Relaxed point defects in GaCoNb4 (Pm)

Each is one defect in a periodic cell, named by the atoms that it adds and removes. Nearby atoms may have rearranged, and its site needn't be the most stable one. Unless it was free, the lattice is the bulk crystal's, which may come from another functional.

One Nb vacancy (Co10Ga10Nb39, net moment 0.6 μB), relaxed in r2SCAN:
59
Lattice="0.0014 10.145 -0.0015 -9.7563 5.0712 -0.0178 -0.0676 5.071 9.7797" pbc="T T T"
Ga -9.742 5.116 -0.001
Ga -9.749 10.139 -0.004
Nb -3.606 7.622 0.341
Nb -3.62 2.537 0.355
Co -2.49 5.087 0.672
Co -2.481 10.151 0.67
Nb -1.077 2.572 1.035
Nb -1.009 7.609 1.037
Nb -5.291 5.092 1.211
Nb -5.311 10.135 1.202
Nb -8.073 8.65 1.688
Nb -8.027 11.378 1.746
Nb -8.008 14.143 1.746
Ga -5.537 7.609 2.344
Ga -5.576 12.697 2.326
Co -0.699 5.052 2.476
Co -0.725 10.13 2.499
Nb -3.112 3.826 3.081
Nb -3.081 6.333 3.087
Nb -3.096 8.893 3.096
Nb -3.124 11.388 3.076
Nb -0.423 2.519 3.612
Nb -0.385 7.617 3.599
Nb -5.926 10.127 3.841
Nb -5.892 5.07 3.883
Ga -7.434 7.609 4.234
Ga -7.445 12.699 4.203
Nb -8.598 10.14 4.469
Nb -8.594 15.234 4.49
Ga -4.821 7.611 4.912
Ga -4.825 12.674 4.899
Nb -1.287 5.066 5.248
Nb -1.286 10.15 5.261
Co -2.332 12.664 5.55
Co -2.335 7.602 5.551
Nb -3.844 5.07 5.9
Nb -3.846 10.143 5.903
Nb -9.482 12.681 6.122
Nb -9.488 17.769 6.131
Nb -6.732 8.893 6.694
Nb -6.745 11.383 6.672
Nb -6.743 13.976 6.684
Nb -6.738 16.47 6.706
Co -9.144 10.158 7.27
Co -9.139 15.24 7.266
Ga -4.229 7.603 7.413
Ga -4.235 12.677 7.396
Nb -1.807 6.324 8.015
Nb -1.807 8.874 8.008
Nb -1.804 11.412 8.013
Nb -1.815 13.951 7.999
Nb -4.575 10.139 8.581
Nb -4.59 15.205 8.573
Nb -8.819 12.724 8.687
Nb -8.806 17.762 8.761
Co -7.347 10.156 9.086
Co -7.365 15.202 9.102
Nb -6.252 12.64 9.376
Nb -6.257 17.763 9.409

One Co vacancy (Co9Ga10Nb40, net moment 1 μB), relaxed in r2SCAN:
59
Lattice="0.0014 10.145 -0.0015 -9.7563 5.0712 -0.0178 -0.0676 5.071 9.7797" pbc="T T T"
Nb -3.606 2.538 0.323
Nb -3.593 7.607 0.333
Co -2.477 5.068 0.659
Co -2.48 10.152 0.66
Nb -1.035 2.539 1.026
Nb -1.03 7.606 1.017
Nb -5.259 5.082 1.193
Nb -5.258 10.132 1.192
Nb -8.02 6.337 1.746
Nb -8.017 8.881 1.742
Nb -8.018 11.394 1.737
Nb -8.018 13.967 1.735
Ga -5.539 12.681 2.319
Ga -5.515 7.607 2.412
Co -0.696 5.067 2.477
Co -0.697 10.142 2.472
Nb -3.072 6.317 3.045
Nb -3.074 8.899 3.047
Nb -3.098 3.822 3.069
Nb -3.093 11.392 3.067
Nb -0.404 2.536 3.64
Nb -0.386 7.611 3.604
Nb -5.914 10.166 3.853
Nb -5.915 15.195 3.854
Ga -7.445 12.68 4.223
Ga -7.364 7.608 4.256
Nb -8.595 10.133 4.504
Nb -8.593 15.228 4.503
Ga -4.831 12.681 4.885
Nb -1.283 5.054 5.248
Nb -1.28 10.16 5.247
Ga -2.475 7.608 5.496
Co -2.349 12.674 5.546
Nb -3.879 10.202 5.889
Nb -3.878 15.158 5.888
Nb -9.459 12.675 6.14
Nb -9.485 17.756 6.137
Nb -6.763 8.894 6.71
Nb -6.739 11.384 6.687
Nb -6.741 13.975 6.686
Nb -6.761 16.464 6.711
Ga -4.316 7.608 7.333
Co -9.139 10.144 7.28
Co -9.149 15.223 7.27
Ga -4.238 12.68 7.39
Nb -1.82 6.329 8
Nb -1.819 8.885 8.001
Nb -1.816 11.409 7.994
Nb -1.816 13.951 7.995
Nb -4.575 10.143 8.547
Nb -4.575 15.218 8.545
Nb -8.805 12.682 8.735
Nb -8.804 17.755 8.725
Co -7.353 10.146 9.092
Co -7.358 15.216 9.086
Nb -6.212 12.681 9.394
Nb -6.225 17.751 9.399
Ga -0.076 5.077 9.773
Ga -0.073 10.141 9.771

One Ga vacancy (Co10Ga9Nb40, net moment 0.3 μB), relaxed in r2SCAN:
59
Lattice="0.0014 10.145 -0.0015 -9.7563 5.0712 -0.0178 -0.0676 5.071 9.7797" pbc="T T T"
Ga -0.016 5.071 0.003
Ga -0.018 10.145 0.003
Nb -3.595 2.537 0.314
Nb -3.59 7.609 0.335
Co -2.49 5.075 0.678
Co -2.493 10.145 0.677
Nb -1.039 2.533 1.042
Nb -1.049 7.605 1.049
Nb -5.265 5.07 1.183
Nb -5.262 10.14 1.184
Nb -8.03 6.332 1.747
Nb -8.025 8.883 1.742
Nb -8.024 11.397 1.747
Nb -8.023 13.964 1.744
Ga -5.536 12.679 2.314
Ga -5.525 7.606 2.397
Co -0.705 5.069 2.497
Co -0.708 10.133 2.496
Nb -3.099 3.829 3.076
Nb -3.103 6.329 3.119
Nb -3.105 8.883 3.13
Nb -3.091 11.385 3.074
Nb -0.402 2.539 3.649
Nb -0.418 7.611 3.651
Nb -5.912 10.168 3.842
Nb -5.913 15.192 3.841
Ga -7.442 12.681 4.233
Ga -7.375 7.609 4.251
Nb -8.598 10.138 4.51
Nb -8.595 15.226 4.509
Ga -4.819 12.681 4.89
Nb -1.289 5.06 5.263
Nb -1.285 10.157 5.262
Co -2.394 7.599 5.514
Co -2.329 12.675 5.545
Nb -3.842 5.075 5.885
Nb -3.84 10.145 5.887
Nb -9.48 17.753 6.15
Nb -9.463 12.683 6.159
Nb -6.756 8.892 6.708
Nb -6.731 11.384 6.696
Nb -6.735 13.974 6.696
Nb -6.753 16.466 6.708
Ga -4.251 7.608 7.255
Co -9.137 10.152 7.283
Co -9.139 15.22 7.281
Ga -4.223 12.681 7.385
Nb -1.822 6.343 7.99
Nb -1.824 8.868 7.991
Nb -1.815 11.403 8.005
Nb -1.815 13.953 8.004
Nb -4.569 10.137 8.543
Nb -4.57 15.224 8.543
Nb -8.8 12.68 8.749
Nb -8.807 17.753 8.741
Co -7.355 10.144 9.097
Co -7.353 15.216 9.095
Nb -6.2 12.678 9.395
Nb -6.21 17.75 9.374
